Relaxed structures from a DFT study of SiH4 adsorbed on bare Ru(0001)

They can include metastable forms and reference structures, such as a clean host or a free molecule. Learned potentials proposed many of the starting structures, and made any amorphous part.

A slab (H4Ru64Si), relaxed in r2SCAN+rVV10 with the first 32 atoms held:
69
Lattice="10.788 0 0 -5.394 9.3427 0 0 0 23" pbc="T T F"
Ru 0 1.557 5
Ru 2.697 1.557 5
Ru 5.394 1.557 5
Ru 8.091 1.557 5
Ru -1.349 3.893 5
Ru 1.349 3.893 5
Ru 4.045 3.893 5
Ru 6.743 3.893 5
Ru -2.697 6.229 5
Ru 0 6.229 5
Ru 2.697 6.229 5
Ru 5.394 6.229 5
Ru -4.045 8.564 5
Ru -1.349 8.564 5
Ru 1.349 8.564 5
Ru 4.045 8.564 5
Ru 1.349 0.779 7.126
Ru 4.045 0.779 7.126
Ru 6.743 0.779 7.126
Ru 9.44 0.779 7.126
Ru 0 3.114 7.126
Ru 2.697 3.114 7.126
Ru 5.394 3.114 7.126
Ru 8.091 3.114 7.126
Ru -1.349 5.45 7.126
Ru 1.349 5.45 7.126
Ru 4.045 5.45 7.126
Ru 6.743 5.45 7.126
Ru -2.697 7.786 7.126
Ru 0 7.786 7.126
Ru 2.697 7.786 7.126
Ru 5.394 7.786 7.126
Ru 5.403 1.547 9.241
Ru -1.335 3.885 9.241
Ru 1.35 3.887 9.243
Ru 4.05 3.89 9.24
Ru 6.755 3.89 9.24
Ru -2.687 6.227 9.242
Ru 0.007 6.224 9.207
Ru 2.704 6.23 9.244
Ru -1.342 8.556 9.242
Ru 1.362 8.557 9.241
Ru 0.009 1.547 9.255
Ru 2.711 1.554 9.262
Ru 8.095 1.555 9.262
Ru 5.404 6.218 9.262
Ru -4.04 8.561 9.256
Ru 4.059 8.562 9.254
Ru 1.361 0.781 11.294
Ru 4.038 0.788 11.293
Ru 6.761 0.793 11.295
Ru 9.439 0.779 11.294
Ru 0.003 3.07 11.293
Ru 2.706 3.093 11.292
Ru 5.399 3.112 11.289
Ru 8.087 3.092 11.295
Ru 4.069 5.453 11.292
Ru 6.73 5.452 11.293
Ru -2.724 7.801 11.293
Ru 2.737 7.806 11.293
Ru 5.398 7.773 11.294
Ru -1.424 5.398 11.391
Ru 1.435 5.4 11.387
Ru 0.007 7.878 11.391
H 1.736 5.225 12.998
H -1.674 5.296 13.026
Si 0.014 6.222 13.048
H -0.033 8.155 13.023
H 0.03 6.215 14.526

A slab (H4Ru64Si), relaxed in rev-vdW-DF2 with the first 32 atoms held:
69
Lattice="10.8452 0 0 -5.4226 9.3922 0 0 0 23.1219" pbc="T T F"
Ru 0 1.565 5.027
Ru 2.711 1.565 5.027
Ru 5.423 1.565 5.027
Ru 8.134 1.565 5.027
Ru -1.356 3.914 5.027
Ru 1.356 3.914 5.027
Ru 4.066 3.914 5.027
Ru 6.779 3.914 5.027
Ru -2.711 6.262 5.027
Ru 0 6.262 5.027
Ru 2.711 6.262 5.027
Ru 5.423 6.262 5.027
Ru -4.066 8.609 5.027
Ru -1.356 8.609 5.027
Ru 1.356 8.609 5.027
Ru 4.066 8.609 5.027
Ru 1.356 0.783 7.164
Ru 4.066 0.783 7.164
Ru 6.779 0.783 7.164
Ru 9.49 0.783 7.164
Ru 0 3.131 7.164
Ru 2.711 3.131 7.164
Ru 5.423 3.131 7.164
Ru 8.134 3.131 7.164
Ru -1.356 5.479 7.164
Ru 1.356 5.479 7.164
Ru 4.066 5.479 7.164
Ru 6.779 5.479 7.164
Ru -2.711 7.827 7.164
Ru 0 7.827 7.164
Ru 2.711 7.827 7.164
Ru 5.423 7.827 7.164
Ru 0.007 1.558 9.294
Ru 2.721 1.562 9.286
Ru 5.436 1.565 9.296
Ru 8.135 1.564 9.302
Ru -1.351 3.907 9.288
Ru 1.361 3.905 9.292
Ru 4.074 3.915 9.299
Ru 6.786 3.906 9.303
Ru 5.431 6.25 9.291
Ru -2.709 6.258 9.295
Ru 0.001 6.259 9.291
Ru 2.722 6.261 9.287
Ru -4.053 8.611 9.27
Ru -1.349 8.611 9.289
Ru 1.368 8.605 9.299
Ru 4.069 8.611 9.293
Ru 1.364 5.481 11.348
Ru 2.689 7.824 11.35
Ru 1.36 0.838 11.438
Ru 4.095 0.797 11.353
Ru 6.777 0.775 11.353
Ru 9.462 0.794 11.356
Ru -0.012 3.143 11.37
Ru 2.726 3.141 11.367
Ru 5.421 3.128 11.352
Ru 8.143 3.132 11.352
Ru 6.777 5.44 11.357
Ru -1.344 5.455 11.369
Ru 4.055 5.455 11.352
Ru -2.662 7.795 11.434
Ru 0.019 7.83 11.366
Ru 5.355 7.782 11.427
H 1.35 2.32 12.492
H -1.385 7.056 12.487
H 5.148 7.667 13.097
Si -4.08 8.596 13.147
H -4.079 8.597 14.644

A slab (H4Ru64Si), relaxed in vdW-DF2 with the first 32 atoms held:
69
Lattice="11.1785 0 0 -5.5893 9.6809 0 0 0 23.8326" pbc="T T F"
Ru 0 1.613 5.181
Ru 2.795 1.613 5.181
Ru 5.589 1.613 5.181
Ru 8.384 1.613 5.181
Ru -1.398 4.034 5.181
Ru 1.398 4.034 5.181
Ru 4.191 4.034 5.181
Ru 6.987 4.034 5.181
Ru -2.795 6.455 5.181
Ru 0 6.455 5.181
Ru 2.795 6.455 5.181
Ru 5.589 6.455 5.181
Ru -4.191 8.874 5.181
Ru -1.398 8.874 5.181
Ru 1.398 8.874 5.181
Ru 4.191 8.874 5.181
Ru 1.398 0.807 7.384
Ru 4.191 0.807 7.384
Ru 6.987 0.807 7.384
Ru 9.782 0.807 7.384
Ru 0 3.227 7.384
Ru 2.795 3.227 7.384
Ru 5.589 3.227 7.384
Ru 8.384 3.227 7.384
Ru -1.398 5.647 7.384
Ru 1.398 5.647 7.384
Ru 4.191 5.647 7.384
Ru 6.987 5.647 7.384
Ru -2.795 8.068 7.384
Ru 0 8.068 7.384
Ru 2.795 8.068 7.384
Ru 5.589 8.068 7.384
Ru 0.01 1.605 9.581
Ru 2.802 1.609 9.57
Ru 5.604 1.613 9.578
Ru 8.383 1.613 9.585
Ru -1.393 4.027 9.572
Ru 1.402 4.025 9.577
Ru 4.199 4.036 9.583
Ru 6.994 4.025 9.586
Ru 5.597 6.446 9.579
Ru -2.792 6.452 9.582
Ru 0.001 6.452 9.576
Ru 2.806 6.453 9.571
Ru -4.177 8.876 9.556
Ru -1.393 8.875 9.574
Ru 1.41 8.87 9.584
Ru 4.196 8.873 9.582
Ru 4.226 0.826 11.695
Ru 6.984 0.796 11.697
Ru 9.745 0.82 11.697
Ru -0.018 3.24 11.72
Ru 2.817 3.236 11.714
Ru 5.583 3.224 11.696
Ru 8.398 3.231 11.696
Ru -1.386 5.619 11.717
Ru 4.179 5.624 11.697
Ru 6.983 5.6 11.698
Ru 1.408 5.652 11.693
Ru 0.022 8.075 11.713
Ru 2.771 8.062 11.694
Ru 1.404 0.867 11.807
Ru -2.742 8.035 11.802
Ru 5.522 8.023 11.791
H 1.385 2.403 12.828
H -1.419 7.263 12.823
H 5.434 7.981 13.512
Si -4.19 8.87 13.529
H -4.15 8.891 15.016

A slab (H4Ru64Si), relaxed in RPBE with the first 32 atoms held:
69
Lattice="10.939 0 0 -5.4695 9.4735 0 0 0 23.322" pbc="T T F"
Ru 0 1.579 5.07
Ru 2.735 1.579 5.07
Ru 5.47 1.579 5.07
Ru 8.204 1.579 5.07
Ru -1.368 3.947 5.07
Ru 1.368 3.947 5.07
Ru 4.102 3.947 5.07
Ru 6.837 3.947 5.07
Ru -2.735 6.316 5.07
Ru 0 6.316 5.07
Ru 2.735 6.316 5.07
Ru 5.469 6.316 5.07
Ru -4.102 8.684 5.07
Ru -1.368 8.684 5.07
Ru 1.368 8.684 5.07
Ru 4.102 8.684 5.07
Ru 1.368 0.79 7.226
Ru 4.102 0.79 7.226
Ru 6.837 0.79 7.226
Ru 9.572 0.79 7.226
Ru 0 3.158 7.226
Ru 2.735 3.158 7.226
Ru 5.469 3.158 7.226
Ru 8.204 3.158 7.226
Ru -1.368 5.526 7.226
Ru 1.368 5.526 7.226
Ru 4.102 5.526 7.226
Ru 6.837 5.526 7.226
Ru -2.735 7.895 7.226
Ru 0 7.895 7.226
Ru 2.735 7.895 7.226
Ru 5.47 7.895 7.226
Ru -4.088 8.685 9.347
Ru 0.008 1.571 9.376
Ru 2.744 1.575 9.366
Ru 5.484 1.579 9.377
Ru 8.205 1.578 9.383
Ru -1.363 3.941 9.369
Ru 1.373 3.938 9.372
Ru 4.109 3.949 9.38
Ru 6.845 3.938 9.384
Ru -2.733 6.312 9.377
Ru 0.001 6.314 9.371
Ru 2.747 6.315 9.367
Ru 5.478 6.304 9.373
Ru -1.361 8.686 9.37
Ru 1.38 8.68 9.38
Ru 4.105 8.685 9.376
Ru 4.131 0.805 11.447
Ru 6.836 0.782 11.446
Ru 5.468 3.155 11.445
Ru 8.213 3.159 11.445
Ru 1.376 5.529 11.441
Ru 4.09 5.503 11.446
Ru 2.712 7.891 11.444
Ru 1.373 0.85 11.542
Ru 9.543 0.801 11.45
Ru -0.01 3.169 11.465
Ru 2.748 3.167 11.462
Ru -1.356 5.505 11.463
Ru 6.835 5.486 11.451
Ru 5.402 7.849 11.531
Ru -2.682 7.861 11.537
Ru 0.017 7.896 11.46
H 1.36 2.337 12.583
H -1.4 7.116 12.578
H 5.215 7.746 13.208
Si -4.117 8.671 13.25
H -4.112 8.671 14.751
